Relaxed structures from a DFT study of these cases:
- Al in place of one Si atom in the top plane of the Si-terminated NiSi2(111) surface
- Al in place of one Si atom 1.4 Å below the Si-terminated NiSi2(111) surface
- Al in place of one Si atom 3.0 Å below the Si-terminated NiSi2(111) surface
- Al in place of one Si atom 4.6 Å below the Si-terminated NiSi2(111) surface

They can include metastable forms, forms that only their symmetry keeps from distorting, and reference structures, such as a clean host or a free molecule. Many lattices were held, and may come from another functional. Learned potentials proposed many of the starting structures, and made any amorphous part.

A slab (1 Al, 16 Ni and 31 Si atoms), relaxed in rev-vdW-DF2 with the first 16 atoms held:
48
Lattice="7.6835 0 0 -3.8417 6.6541 0 0 0 24.5" pbc="T T F"
Si 0 2.218 5.5
Si 3.842 2.218 5.5
Si -1.921 5.545 5.5
Si 1.921 5.545 5.5
Ni 1.921 1.109 6.284
Ni 5.763 1.109 6.284
Ni 0 4.436 6.284
Ni 3.842 4.436 6.284
Si 0 0 7.068
Si 3.842 0 7.068
Si -1.921 3.327 7.068
Si 1.921 3.327 7.068
Si 1.921 1.109 8.637
Si 5.763 1.109 8.637
Si 0 4.436 8.637
Si 3.842 4.436 8.637
Ni 0 0 9.422
Ni -1.92 3.328 9.418
Ni 1.92 3.328 9.418
Ni 0 6.653 9.418
Si 0 2.219 10.224
Si 3.842 2.218 10.218
Si -1.921 5.545 10.224
Si 1.92 5.545 10.224
Si -0.001 0 11.789
Si -1.918 3.329 11.781
Si 1.917 3.329 11.781
Si 0 6.65 11.781
Ni -0.001 2.221 12.58
Ni 3.841 2.218 12.564
Ni -1.919 5.543 12.58
Ni 1.918 5.543 12.581
Si 1.918 1.107 13.364
Si 5.765 1.107 13.364
Si -0.001 4.436 13.368
Si 3.841 4.439 13.364
Si 3.841 2.218 14.929
Si -0.001 2.214 14.97
Si -1.925 5.546 14.969
Si 1.923 5.546 14.97
Ni 1.95 1.126 15.67
Ni 5.732 1.126 15.67
Ni -0.001 4.436 15.676
Ni 3.841 4.401 15.67
Si -1.919 3.329 16.405
Si 1.917 3.328 16.405
Si -0.001 6.65 16.405
Al 3.841 6.653 16.508

A slab (1 Al, 16 Ni and 31 Si atoms), relaxed in rev-vdW-DF2 with the first 16 atoms held:
48
Lattice="7.6835 0 0 -3.8417 6.6541 0 0 0 24.5" pbc="T T F"
Si 0 2.218 5.5
Si 3.842 2.218 5.5
Si -1.921 5.545 5.5
Si 1.921 5.545 5.5
Ni 1.921 1.109 6.284
Ni 5.763 1.109 6.284
Ni 0 4.436 6.284
Ni 3.842 4.436 6.284
Si 0 0 7.068
Si 3.842 0 7.068
Si -1.921 3.327 7.068
Si 1.921 3.327 7.068
Si 1.921 1.109 8.637
Si 5.763 1.109 8.637
Si 0 4.436 8.637
Si 3.842 4.436 8.637
Ni 0.006 0.004 9.414
Ni 3.835 0.004 9.414
Ni -1.921 3.327 9.432
Ni 1.921 3.319 9.414
Si 0.001 2.218 10.236
Si 3.841 2.218 10.236
Si -1.921 5.546 10.236
Si 1.921 5.545 10.196
Si 0.003 0.002 11.78
Si 3.838 0.002 11.78
Si -1.921 3.327 11.805
Si 1.92 3.323 11.78
Ni 1.92 5.545 12.508
Ni -0.001 2.219 12.597
Ni 3.842 2.219 12.597
Ni -1.921 5.544 12.597
Si 1.92 1.109 13.379
Si 5.762 1.093 13.382
Si 0.013 4.444 13.382
Si 3.827 4.444 13.382
Al 1.921 5.545 14.945
Si -0.003 2.219 14.975
Si 3.844 2.219 14.975
Si -1.921 5.542 14.975
Ni 1.921 1.109 15.703
Ni 5.762 1.146 15.713
Ni -0.032 4.418 15.713
Ni 3.873 4.418 15.713
Si 0.001 0 16.39
Si 3.841 0.001 16.39
Si 1.921 3.326 16.39
Si -1.921 3.327 16.453

A slab (1 Al, 16 Ni and 31 Si atoms), relaxed in rev-vdW-DF2 with the first 16 atoms held:
48
Lattice="7.6835 0 0 -3.8417 6.6541 0 0 0 24.5" pbc="T T F"
Si 0 2.218 5.5
Si 3.842 2.218 5.5
Si -1.921 5.545 5.5
Si 1.921 5.545 5.5
Ni 1.921 1.109 6.284
Ni 5.763 1.109 6.284
Ni 0 4.436 6.284
Ni 3.842 4.436 6.284
Si 0 0 7.068
Si 3.842 0 7.068
Si -1.921 3.327 7.068
Si 1.921 3.327 7.068
Si 1.921 1.109 8.637
Si 5.763 1.109 8.637
Si 0 4.436 8.637
Si 3.842 4.436 8.637
Ni 0 0 9.399
Ni 3.842 0.004 9.426
Ni 1.924 3.325 9.427
Ni 5.759 3.325 9.427
Si 0 2.214 10.221
Si 3.842 2.218 10.236
Si -1.925 5.547 10.221
Si 1.925 5.547 10.221
Si 0 0 11.751
Si -1.91 3.333 11.793
Si 1.91 3.333 11.793
Si 0 6.641 11.793
Ni 0 2.177 12.559
Ni 3.842 2.218 12.58
Ni -1.956 5.565 12.559
Ni 1.956 5.565 12.559
Si 1.917 1.107 13.348
Si 5.767 1.107 13.348
Si 3.842 4.44 13.348
Al 0 4.436 13.379
Si 0 2.223 14.941
Si -1.916 5.542 14.941
Si 1.916 5.542 14.941
Si 3.841 2.218 14.952
Ni 1.921 1.109 15.667
Ni 5.762 1.109 15.667
Ni 3.842 4.436 15.667
Ni 0 4.436 15.761
Si 0 0 16.385
Si 3.841 0.006 16.399
Si 1.926 3.324 16.399
Si 5.757 3.324 16.399

A slab (1 Al, 16 Ni and 31 Si atoms), relaxed in rev-vdW-DF2 with the first 16 atoms held:
48
Lattice="7.6835 0 0 -3.8417 6.6541 0 0 0 24.5" pbc="T T F"
Si 0 2.218 5.5
Si 3.842 2.218 5.5
Si -1.921 5.545 5.5
Si 1.921 5.545 5.5
Ni 1.921 1.109 6.284
Ni 5.763 1.109 6.284
Ni 0 4.436 6.284
Ni 3.842 4.436 6.284
Si 0 0 7.068
Si 3.842 0 7.068
Si -1.921 3.327 7.068
Si 1.921 3.327 7.068
Si 1.921 1.109 8.637
Si 5.763 1.109 8.637
Si 0 4.436 8.637
Si 3.842 4.436 8.637
Ni 0 0 9.387
Ni -1.917 3.329 9.423
Ni 1.917 3.329 9.423
Ni 0 6.65 9.423
Si 0 2.211 10.242
Si 3.842 2.218 10.225
Si -1.927 5.548 10.242
Si 1.927 5.548 10.242
Al 0 0 11.796
Si -1.917 3.329 11.785
Si 1.917 3.329 11.785
Si 0 6.649 11.785
Ni 3.842 2.218 12.574
Ni 0 2.266 12.607
Ni -1.879 5.521 12.607
Ni 1.879 5.521 12.608
Si 1.914 1.105 13.338
Si 5.77 1.105 13.338
Si 3.842 4.444 13.338
Si 0 4.436 13.416
Si 3.842 2.218 14.936
Si 0 2.232 14.967
Si -1.908 5.538 14.967
Si 1.908 5.538 14.967
Ni 1.925 1.111 15.662
Ni 5.759 1.111 15.662
Ni 0 4.436 15.749
Ni 3.842 4.431 15.662
Si 0 0 16.375
Si 3.842 0.012 16.412
Si 1.932 3.32 16.412
Si 5.752 3.32 16.412
